Relaxed crystal structures

Ce7SnO16 (Fm-3m), relaxed in r2SCAN:
{"group": "Fm-3m", "cell": {"a": 10.799}, "sites": [["Sn", "4a", 0, 0, 0], ["Ce", "4b", 0.5, 0.5, 0.5], ["Ce", "24d", 0, 0.25, 0.25], ["O", "32f", 0.1204, 0.1204, 0.1204], ["O", "32f", 0.3741, 0.3741, 0.3741]]}

Ce15BiO32 (Im-3m), relaxed in r2SCAN:
{"group": "Im-3m", "cell": {"a": 10.879}, "sites": [["Bi", "2a", 0, 0, 0], ["Ce", "6b", 0, 0.5, 0.5], ["Ce", "24h", 0, 0.2501, 0.2501], ["O", "16f", 0.125, 0.125, 0.125], ["O", "48k", 0.125, 0.125, 0.3749]]}

Ce11BiO24 (P2/m), relaxed in r2SCAN:
{"group": "P2/m", "cell": {"a": 13.324, "b": 7.69, "c": 9.426, "beta": 89.99}, "sites": [["Bi", "1a", 0, 0, 0], ["Bi", "1e", 0.5, 0.5, 0], ["Ce", "1b", 0, 0.5, 0], ["Ce", "1d", 0.5, 0, 0], ["Ce", "4o", 0.2508, 0.2504, -0.0013], ["Ce", "2m", 0.1665, 0, 0.3321], ["Ce", "2n", 0.1664, 0.5, 0.3317], ["Ce", "2m", 0.667, 0, 0.3347], ["Ce", "2n", 0.6667, 0.5, 0.3347], ["Ce", "4o", 0.4169, 0.2501, 0.3325], ["Ce", "4o", 0.9164, 0.2501, 0.3344], ["O", "2m", 0.1603, 0, 0.0802], ["O", "2n", 0.1643, 0.5, 0.0792], ["O", "2m", 0.6692, 0, 0.085], ["O", "2n", 0.6713, 0.5, 0.0867], ["O", "4o", 0.4139, 0.2424, 0.0857], ["O", "4o", 0.9202, 0.24, 0.081], ["O", "2m", -0.0002, 0, 0.2421], ["O", "2n", -0.0032, 0.5, 0.2468], ["O", "2m", 0.5022, 0, 0.2523], ["O", "2n", 0.5002, 0.5, 0.2581], ["O", "4o", 0.2477, 0.2494, 0.2479], ["O", "4o", 0.7526, 0.2504, 0.2512], ["O", "2m", 0.8359, 0, 0.418], ["O", "2n", 0.8348, 0.5, 0.4201], ["O", "2m", 0.3318, 0, 0.4149], ["O", "2n", 0.3308, 0.5, 0.4146], ["O", "4o", 0.0818, 0.249, 0.4145], ["O", "4o", 0.5849, 0.249, 0.4181]]}

CeCmO4 (R-3m), relaxed in r2SCAN:
{"group": "R-3m", "cell": {"a": 3.829, "c": 18.847}, "sites": [["Cm", "3a", 0, 0, 0], ["Ce", "3b", 0, 0, 0.5], ["O", "6c", 0, 0, 0.1248], ["O", "6c", 0, 0, 0.374]]}

Tl2Ce2O7 (Fd-3m), relaxed in r2SCAN:
{"group": "Fd-3m", "origin": 2, "cell": {"a": 10.791}, "sites": [["Tl", "16c", 0, 0, 0], ["Ce", "16d", 0.5, 0.5, 0.5], ["O", "48f", 0.364, 0.125, 0.125], ["O", "8b", 0.375, 0.375, 0.375]]}

Tl2Ce2O7 (Fd-3m), relaxed in r2SCAN:
{"group": "Fd-3m", "origin": 2, "cell": {"a": 10.933}, "sites": [["Ce", "16c", 0, 0, 0], ["Tl", "16d", 0.5, 0.5, 0.5], ["O", "48f", 0.352, 0.125, 0.125], ["O", "8b", 0.375, 0.375, 0.375]]}

CeCmO4 (I41/amd), relaxed in r2SCAN:
{"group": "I4_1/amd", "origin": 2, "cell": {"a": 5.414, "c": 10.832}, "sites": [["Cm", "4a", 0, 0.75, 0.125], ["Ce", "4b", 0, 0.25, 0.375], ["O", "16f", 0.2486, 0, 0]]}

CeCmO4 (P4/nmm), relaxed in r2SCAN:
{"group": "P4/nmm", "origin": 2, "cell": {"a": 3.834, "c": 10.865}, "sites": [["Cm", "2c", 0.25, 0.25, 0.1259], ["Ce", "2c", 0.25, 0.25, 0.6253], ["O", "2a", 0.75, 0.25, 0], ["O", "2b", 0.75, 0.25, 0.5], ["O", "4f", 0.75, 0.25, 0.2495]]}
